Relaxed structures: amorphous Ge15In15Te70

A learned potential made each cell by melting and quenching, and DFT then relaxed it at 0 K.

A cell of the glass, with its volume free (Ge15In14Te68), relaxed in r2SCAN+rVV10:
97
Lattice="15.0525 0 0 0 15.0525 0 0 0 15.0525" pbc="T T T"
Te 7.255 3.777 0.168
Te 12.221 9.596 0.179
Te 11.707 13.995 0.527
In 11.222 6.652 0.717
Te 1.326 11.516 0.685
Te 4.614 6.991 0.88
Te 12.937 2.761 1.077
Te 10.267 3.814 1.084
Te 14.371 5.2 1.143
In 10.43 11.581 1.069
Ge 7.063 6.109 1.19
Te 3.332 2.888 1.552
Te 4.925 14.507 1.564
Te 1.442 8.708 1.911
Ge 6.452 12.37 1.912
Te 9.16 0.343 2.241
In 13.791 9.312 2.499
Te 0.474 0.333 2.571
Ge 3.742 5.2 2.589
Te 4.913 10.463 2.742
In 12.975 14.156 3.036
In 1.398 12.749 3.242
Ge 8.141 13.295 3.43
Te 11.956 7.377 3.587
Te 7.573 2.289 3.659
Te 1.63 6.327 3.722
Te 7.658 6.373 3.749
Ge 5.622 0.528 3.87
Te 8.479 9.348 3.992
Te 10.127 11.723 3.979
Te 14.591 3.423 4.148
Te 13.916 11.631 4.129
Te 5.432 4.762 4.56
Te 11.331 0.568 4.816
Te 3.716 1.881 5.101
In 12.953 5.367 5.341
In 4.716 11.674 5.26
Te 3.361 7.729 5.517
Te 6.766 13.81 5.602
Te 2.581 13.328 5.676
Te 1.172 9.357 5.925
Te 0.058 2.141 6.553
Te 10.92 3.903 6.634
In 9.12 9.345 6.747
Te 7.753 2.487 6.754
Ge 12.504 1.79 6.877
Te 11.959 9.604 7.061
Te 5.319 9.695 7.234
Ge 5.182 1.972 7.285
Te 14.05 13.194 7.504
Te 8.973 6.791 7.922
Te 13.859 5.924 8.029
Te 7.914 11.616 8.002
Te 10.04 13.439 8.17
Te 3.996 4.085 8.337
In 0.446 8.222 8.421
Ge 12.047 11.855 8.357
Te 5.236 14.853 8.765
Te 1.681 11.518 8.892
Ge 6.493 5.171 9.087
In 11.52 7.305 9.208
Te 1.69 0.452 9.264
Ge 3.701 9.838 9.336
Te 12.135 1.724 9.546
Te 2.863 7.404 9.646
Te 7.955 2.92 9.737
In 14.104 14.882 9.77
In 2.489 2.811 10.444
Te 9.263 9.108 10.522
Ge 12.452 11.21 10.727
Ge 6.298 1.094 10.757
Te 13.741 8.9 10.805
Te 0.671 4.851 11.173
Te 5.428 10.531 11.176
Te 10.977 5.277 11.34
Ge 1.253 11.837 11.459
Te 6.083 6.264 11.601
Te 9.82 15.039 11.566
Te 13.929 12.987 12.021
In 8.779 6.868 12.234
Te 10.288 11.154 12.157
Te 4.49 2.156 12.394
Te 7.285 14.315 12.359
Te 1.215 9.447 12.543
Te 2.951 13.496 12.536
Te 2.351 5.949 13.1
Te 0.689 1.884 13.192
Te 12.654 2.032 13.287
Te 9.843 2.123 13.441
Te 12.726 5.992 13.388
Te 4.002 9.679 13.431
Ge 5.057 4.634 13.585
Ge 3.787 12.1 14.76
In 1.466 3.971 14.862
Te 7.839 11.686 14.886
Te 1.279 14.725 14.866
Te 8.652 7.807 14.985

A cell of the glass, with its volume free (Ge15In16Te72), relaxed in r2SCAN+rVV10:
103
Lattice="15.34 0 0 0 15.34 0 0 0 15.34" pbc="T T T"
In 9.855 13.007 0.02
Ge 0.92 5.269 0.227
Te 3.312 6.725 0.359
Te 6.478 13.074 0.607
Te 6.786 3.882 0.749
Ge 12.081 0.645 1.031
Te 0.03 10.599 1.03
Te 13.629 2.77 1.079
Te 7.426 8.899 1.502
In 4.64 14.961 1.465
Ge 0.481 0.865 1.763
Te 2.103 3.343 1.826
Te 13.494 13.965 1.919
Te 10.361 6.082 2.096
Te 14.649 6.303 2.154
Te 9.935 1.347 2.314
Te 2.251 13.853 2.346
In 5.921 11.07 2.451
In 11.555 3.605 2.812
Te 9.267 13.051 2.856
In 3.707 7.567 3.039
Te 3.248 10.339 2.965
In 7.906 4.973 3.089
Te 12.124 10.006 3.371
Te 5.862 1.142 3.537
Ge 0.727 4.718 3.621
Te 6.475 7.431 3.711
Ge 11.349 12.346 4.331
Te 0.558 0.845 4.472
Ge 3.706 2.531 4.564
Te 13.015 14.401 4.585
Te 15.177 11.818 4.734
Te 10.054 8.826 4.755
Te 2.391 6.094 5.077
Te 0.847 9.241 5.087
Te 7.084 11.794 5.052
Ge 14.91 3.131 5.176
Te 7.949 3.646 5.544
Te 12.409 3.7 5.483
In 6.81 14.64 5.531
Te 5.264 4.593 5.558
Te 13.809 8.076 5.947
Te 9.481 15.293 6.17
Te 3.004 12.547 6.55
Te 4.804 8.434 6.68
Ge 5.144 11.024 6.667
Te 11.127 11.957 6.985
Te 3.254 1.402 7.119
Te 8.057 6.698 7.156
In 13.985 11.915 7.232
Ge 11.006 9.192 7.281
Te 0.381 3.417 7.66
Te 15.021 14.642 7.756
Te 5.682 0.223 8.105
Te 10.556 5.913 8.159
Ge 14.639 8.006 8.411
Te 8.466 9.239 8.358
Te 4.429 3.845 8.591
Te 1.736 6.924 8.638
Te 9.871 2.859 8.706
Ge 13.021 2.925 8.661
Ge 4.207 13.372 8.72
Te 12.638 0.175 8.794
Te 8.991 0.022 8.874
Te 3.459 9.111 9.062
Te 6.004 11.478 9.132
Te 14.718 10.39 9.473
In 1.148 1.105 9.635
Te 13.469 6.241 10.004
Te 5.71 5.989 10.308
Te 2.625 14.052 10.74
Te 3.141 2.869 10.934
Te 9.33 6.605 10.866
Te 11.622 10.662 10.944
Te 14.028 1.907 11.114
In 9.62 3.782 11.333
In 1.109 6.16 11.407
In 11.837 7.967 11.642
Ge 1.739 10.634 11.704
In 4.694 0.546 11.862
Te 9.017 10.638 12.023
Te 6.197 13.533 12.003
Te 7.099 2.502 12.085
Te 3.872 6.998 12.146
Ge 12.8 4.968 12.645
Te 0.263 8.516 12.749
Te 15.143 12.438 12.697
Te 8.737 14.297 12.829
Te 0.017 3.887 12.94
Ge 5.81 5.122 13.023
Te 7.893 6.936 13.464
Te 10.997 3.171 13.726
Te 1.476 0.179 13.898
Te 3.643 11.099 13.862
Te 11.863 14.712 14.119
Te 12.359 7.047 14.236
Te 13.492 10.899 14.32
Te 7.882 1.2 14.402
Te 3.901 1.375 14.58
Te 9.556 10.288 14.694
In 2.002 9.099 14.98
In 1.718 12.846 15.046
In 9.224 5.017 15.056

A cell of the glass, with its volume free (Ge15In14Te68), relaxed in r2SCAN+rVV10:
97
Lattice="14.8846 0 0 0 14.8846 0 0 0 14.8846" pbc="T T T"
Te 7.64 2.034 0.13
Ge 11.686 3.726 0.344
Te 0.257 6.715 0.257
Te 1.743 11.209 0.819
Ge 0.603 13.572 0.849
In 1.598 2.756 0.998
Te 12.896 13.329 1.089
Te 12.309 6.101 1.156
Te 5.685 9.703 1.21
Te 4.346 13.796 1.319
Te 8.276 13.213 2.021
In 3.869 7.303 2.062
Te 10.363 2.48 2.216
Te 6.348 0.774 2.295
Ge 7.741 7.738 2.332
Ge 13.394 1.155 2.441
Te 1.565 5.284 2.356
Te 9.824 10.619 2.422
Te 6.053 5.519 2.491
Te 1.239 0.451 2.741
Te 13.373 9.084 3.032
Ge 0.839 10.18 3.074
In 6.7 11.298 3.556
Ge 12.365 11.565 3.56
In 11.516 4.512 3.797
Te 10.146 6.974 3.854
Te 14.192 3.439 4.165
Te 2.704 8.736 4.216
Te 4.111 12.012 4.46
Te 0.431 12.192 4.695
Te 7.816 2.449 4.768
Te 3.006 3.65 4.885
Te 6.792 8.782 5.113
Te 12.07 0.1 5.17
In 5.736 4.393 5.175
Te 4.787 14.535 5.402
Te 8.515 12.947 5.886
Te 14.493 6.674 5.958
Te 11.699 10.205 6.111
Ge 13.016 2.331 6.228
In 8.848 7.248 6.33
Te 10.896 3.864 6.583
Te 0.919 0.15 6.813
In 8.508 0.737 6.912
In 1.455 4.767 7.003
Te 4.845 9.481 7.116
In 14.563 10.789 7.069
Ge 10.411 12.058 7.406
Te 7.348 5.181 7.489
Ge 11.821 14.048 7.575
In 3.439 13.758 7.722
Te 4.682 2.243 7.759
In 12.453 6.011 7.771
Te 14.718 2.542 8.416
Te 10.619 8.121 8.434
Te 0.094 8.35 8.504
Te 2.566 11.222 8.503
Te 3.493 6.059 8.591
Te 14.202 13.387 8.562
Te 10.518 0.895 8.947
Te 6.611 12.688 9.01
Te 6.757 1 9.136
Te 6.713 9.812 9.096
Ge 4.022 3.787 9.776
Te 9.786 11.672 9.92
Te 12.642 4.266 9.991
In 7.108 6.179 10.163
Te 12.473 11.058 10.359
Te 3.318 14.73 10.41
Te 9.721 6.922 10.875
Te 1.244 6.09 10.96
Te 1.815 3.252 11.095
Ge 1.887 12.296 11.074
Te 0.607 9.22 11.294
Ge 5.278 13.184 11.272
Te 6.088 3.791 11.439
Te 5.209 7.899 11.458
Ge 12.914 8.404 11.553
Te 12.699 0.094 11.766
Te 13.803 5.426 12.375
Te 4.013 11.32 12.527
Te 6.683 14.718 12.934
Te 10.214 3.347 13.021
Te 8.519 11.112 13.041
Te 12.728 12.317 12.991
Te 4.514 5.691 13.181
Te 10.436 0.622 13.315
Te 1.33 14.702 13.464
In 6.886 8.865 13.585
Ge 4.022 0.289 13.983
Te 12.869 9.43 14.076
Te 2.86 7.895 14.361
Te 8.752 6.985 14.662
In 10.17 9.495 14.71
Te 13.847 2.266 14.802
Te 4.142 2.821 14.793
Ge 6.524 12.422 14.77

A cell of the glass, with its volume free (Ge15In16Te72), relaxed in r2SCAN+rVV10:
103
Lattice="15.2165 0 0 0 15.2165 0 0 0 15.2165" pbc="T T T"
Te 10.506 11.68 0.078
Te 10.198 2.057 0.64
Te 2 9.381 0.575
Te 4.441 5.704 0.774
Te 14.647 6.435 1.02
Te 3.206 0.132 1.272
Te 15.089 2.5 1.353
Ge 14.196 0.047 1.48
Te 7.154 6.134 1.475
Te 7.168 10.612 1.612
Te 13.522 11.853 1.586
Te 7.483 1.307 1.685
In 4.355 10.868 1.68
Ge 2.955 7.425 2.099
Te 10.563 4.395 2.266
Te 10.277 8.741 2.268
Te 0.541 13.372 2.517
In 12.812 2.872 3.062
Te 1.096 5.909 3.153
Te 12.278 0.082 3.264
Ge 12.678 7.96 3.286
In 6.987 8.327 3.3
Te 8.336 13.823 3.38
Ge 13.42 10.356 3.766
Te 4.614 3.174 3.905
Te 4.183 8.825 3.927
Te 7.324 3.705 4.011
Te 0.788 10.088 4.232
Te 4.12 12.603 4.267
Te 1.331 1.73 4.42
Ge 9.969 5.979 4.822
Te 5.114 15.162 4.792
Te 8.891 11.519 5.073
In 14.368 13.934 5.137
Te 9.451 0.44 5.189
Te 13.467 4.353 5.376
Te 3.621 5.301 5.368
Te 12.642 11.805 5.794
Te 7.929 7.485 5.902
Te 11.648 7.928 5.868
In 6.182 11.598 5.949
Ge 2.905 0.545 6.141
Ge 14.992 2.518 6.379
Te 10.19 3.923 6.642
Te 7.47 3.132 6.854
Te 1.738 13.531 6.852
In 5.978 5.652 6.978
Te 0.652 9.718 6.964
In 9.345 13.568 7.075
Te 13.402 0.598 7.264
Te 0.898 6.986 7.343
Te 5.265 9.369 7.325
In 13.371 6.662 7.776
Te 6.552 13.639 7.915
Te 3.358 2.072 8.249
Te 1.081 3.657 8.335
Te 8.952 10.028 8.983
Te 11.32 13.49 9.028
In 0.152 14.531 8.986
Te 4.562 6.395 9.354
Te 8.784 1.516 9.497
Te 12.527 4.485 9.496
Ge 7.024 11.706 9.67
Te 15.003 11.886 9.85
Te 8.224 5.829 9.929
Te 12.364 8.545 9.883
Te 4.669 10.452 9.883
Te 6.156 1.555 10.295
Ge 6.574 8.046 10.512
Ge 10.303 11.67 10.634
Te 3.725 13.96 10.831
In 10.773 6.319 10.941
Te 0.236 1.185 11.043
In 5.764 4.348 10.999
Te 1.37 8.694 11.002
Ge 2.101 11.691 11.289
Te 14.367 5.13 11.634
Ge 14.208 7.787 11.608
Te 10.848 1.698 11.743
Te 3.022 3.81 11.709
Te 8.18 13.008 11.655
Te 13.649 13.351 12.405
Ge 2.014 15.088 12.355
Te 8.78 9.055 12.818
In 11.866 11.023 12.841
Te 5.03 10.73 12.988
In 5.879 1.326 13.182
Te 5.278 7.961 13.187
In 9.478 3.443 13.41
In 2.444 7.789 13.412
Te 6.754 3.997 13.713
Te 11.103 5.738 13.745
Te 13.442 8.89 13.823
Te 1.09 12.942 13.771
Te 3.108 1.836 13.907
Te 12.835 2.162 13.898
Ge 7.718 11.273 13.956
Te 1.173 5.382 14.183
Te 10.486 14.326 14.4
Ge 13.06 14.817 14.512
Te 7.075 14.677 14.83
Te 3.842 13.103 15.022
In 9.29 7.528 15.11

A cell of the glass, with its volume free (Ge15In14Te68), relaxed in r2SCAN+rVV10:
97
Lattice="15.0518 0 0 0 15.0518 0 0 0 15.0518" pbc="T T T"
Te 7.414 11.144 0.208
Te 15.046 2.744 0.32
Te 11.298 9.146 0.479
Te 3.63 11.882 0.56
Te 4.101 0.919 0.677
Te 11.192 5.243 0.731
Te 11.251 13.586 0.835
Te 7.063 6.464 0.866
Te 7.554 2.697 0.966
Te 13.98 10.037 1.508
Ge 4.894 7.802 1.588
Te 1.86 4.972 1.713
Te 0.188 14.295 1.749
Ge 4.841 13.76 1.988
Te 7.487 13.665 2.148
In 9.951 3.078 2.327
Te 1.609 10.324 2.741
In 3.104 2.665 2.774
Te 13.022 5.688 2.841
Te 5.832 9.974 2.8
In 13.862 2.839 2.868
Te 9.184 8.102 3.285
Te 3.324 6.77 3.369
Te 11.649 1.339 3.607
Te 7.458 0.953 3.651
In 1.596 12.973 3.803
Te 0.934 1.476 4.256
Ge 10.81 6.345 4.291
Te 5.08 3.678 4.426
Te 12.128 11.555 4.375
Te 4.059 14.116 4.411
Te 8.923 4.475 4.652
Te 0.424 8.836 4.883
Te 4.046 9.752 4.977
Te 8.357 11.184 5.552
Ge 14.141 10.81 5.928
Te 11.632 13.743 5.992
In 8.926 8.357 6.25
Te 6.25 7.023 6.373
Te 0.492 12.965 6.433
Te 7.786 0.673 6.512
Te 11.689 7.402 6.458
Ge 9.789 2.641 6.613
Te 5.754 11.388 6.578
Ge 1.333 2.35 6.7
Te 2.047 4.843 6.743
In 5.347 2.188 6.784
Te 12.851 4.368 7.068
Te 3.093 0.735 7.712
Ge 6.171 4.738 7.84
Te 14.11 1.952 7.896
Ge 14.997 5.369 8.187
Te 2.47 11.29 8.211
Ge 8.983 11.68 8.278
Te 0.551 7.912 8.363
In 6.066 9.101 8.371
Te 13.422 10.084 8.371
Te 11.722 12.552 8.508
Te 8.804 4.542 8.564
Te 8.771 9.083 9.147
Te 6.797 13.218 9.337
Te 10.249 0.812 9.612
Te 4.644 5.807 9.801
Te 5.936 1.731 9.969
Te 3.965 9.618 10.157
Ge 8.467 2.581 10.295
Ge 0.073 4.712 10.578
In 1.609 12.53 10.626
Te 14.35 14.112 10.595
Te 1.753 2.764 11.099
Ge 4.26 3.551 11.058
In 8.915 13.941 11.189
Te 0.502 7.236 11.311
Te 12.918 3.625 11.432
In 5.296 11.934 11.396
Te 7.101 6.679 11.585
Te 11.251 7.478 11.624
Te 10.405 11.604 11.636
Te 3.597 14.176 11.803
Te 13.606 10.826 12.35
Te 9.163 3.575 12.612
Te 6.724 10.069 12.846
Te 1.332 10.616 12.754
Te 7.16 14.74 13.211
Te 14.674 14.712 13.274
Ge 12.77 8.537 13.438
Te 9.15 7.411 13.519
Te 4.906 3.68 13.561
Ge 5.628 6.165 13.729
In 13.42 4.548 14.003
Te 11.241 0.707 14.135
Ge 8.752 1.456 14.08
Te 14.824 7.05 14.24
Te 3.706 7.846 14.306
In 10.048 11.479 14.384
In 2.218 14.072 14.48
In 13.835 12.441 15.013

A cell of the glass, with its volume free (Ge15In16Te72), relaxed in r2SCAN+rVV10:
103
Lattice="15.3402 0 0 0 15.3402 0 0 0 15.3402" pbc="T T T"
Ge 10.611 4.3 0.162
Te 4.915 10.997 0.196
Ge 14.99 4.724 0.3
Te 0.485 12.604 0.346
Te 6.643 3.253 0.355
Te 3.68 6.984 0.546
Ge 12.226 2.518 0.734
Te 2.337 3.518 0.988
Te 13.04 10.196 1.018
In 3.234 13.145 0.951
Te 11.987 12.898 1.589
In 0.63 1.345 1.72
Te 8.702 9.402 1.732
Ge 3.82 9.326 1.808
Te 10.91 0.509 1.891
Te 8.682 4.719 1.868
In 11.242 8.156 2.181
Te 13.896 3.297 2.574
Te 0.923 6.855 2.606
Te 4.96 0.719 2.711
Te 7.426 13.238 2.893
Te 1.63 10.073 3.015
In 9.831 11.746 3.255
Ge 2.245 4.678 3.359
Te 2.776 12.577 3.734
Te 2.42 0.508 3.808
Te 10.838 5.805 3.79
Te 4.805 5.137 3.928
Te 4.908 9.005 4.21
In 7.686 8.676 4.264
Te 14.754 14.659 4.319
Te 13.397 11.819 4.396
In 12.15 0.393 4.493
Te 8.549 1.966 4.599
Te 14.453 7.621 4.618
In 5.692 2.544 4.668
Te 11.429 9.767 4.766
Ge 8.133 14.645 4.982
Ge 5.253 11.996 5.054
Te 0.899 3.423 5.212
Te 8.46 6.159 5.285
Te 10.512 13.656 5.599
Te 12.28 2.564 6.302
In 14.837 5.573 6.46
Te 8.258 10.44 6.579
Te 6.228 14.143 6.65
Te 14.889 11.175 6.658
Te 5.4 6.44 6.755
In 15.25 14.014 7.041
Te 5.456 1.906 7.46
In 8.436 2.125 7.468
Te 3.675 11.757 7.515
Te 2.089 8.878 7.853
Ge 5.898 10.105 7.907
Te 2.564 14.429 7.921
Te 12.399 5.547 8.05
Ge 8.969 8.206 8.089
Ge 13.919 1.92 8.261
Ge 5.86 4.369 8.395
Te 1.592 6.144 8.403
Te 12.656 11.429 8.479
Te 1.202 2.437 8.598
Te 12.631 8.611 8.688
Te 9.88 0.147 8.793
Te 8.387 4.435 9.045
Te 6.431 7.737 9.116
Te 13.518 14.839 9.078
Te 13.127 3.839 10.14
Ge 9.247 9.428 10.345
Te 6.027 11.562 10.254
In 1.266 9.651 10.414
Te 4.275 4.682 10.516
Te 7.847 0.371 10.67
In 15.332 5.785 10.742
In 1.983 14.283 10.778
Te 10.681 11.61 10.852
Te 0.939 1.567 11.208
Te 14.144 8.356 11.234
Te 0.206 12.123 11.396
In 8.254 12.996 11.38
Te 10.436 7.364 11.456
Te 3.528 8.751 11.84
Te 5.298 2.61 11.979
Te 7.286 9.784 12.13
Te 4.166 13.748 12.545
Te 11.85 14.966 12.648
Te 6.491 6.494 12.688
In 9.49 0.989 13.012
Te 9.758 3.832 12.97
Te 1.532 5.079 12.995
Ge 7.05 4.051 13.299
Ge 1.784 11.242 13.578
Te 8.873 7.425 13.75
Ge 2.243 7.507 13.709
Te 11.876 10.289 13.799
Te 13.811 2.712 13.995
Te 0.139 8.927 14.152
In 10.931 12.875 14.225
Te 8.085 12.921 14.257
Te 3.823 0.082 14.742
Te 15.003 15.225 14.865
Te 7.608 0.379 14.96
Te 12.202 6.351 15.274
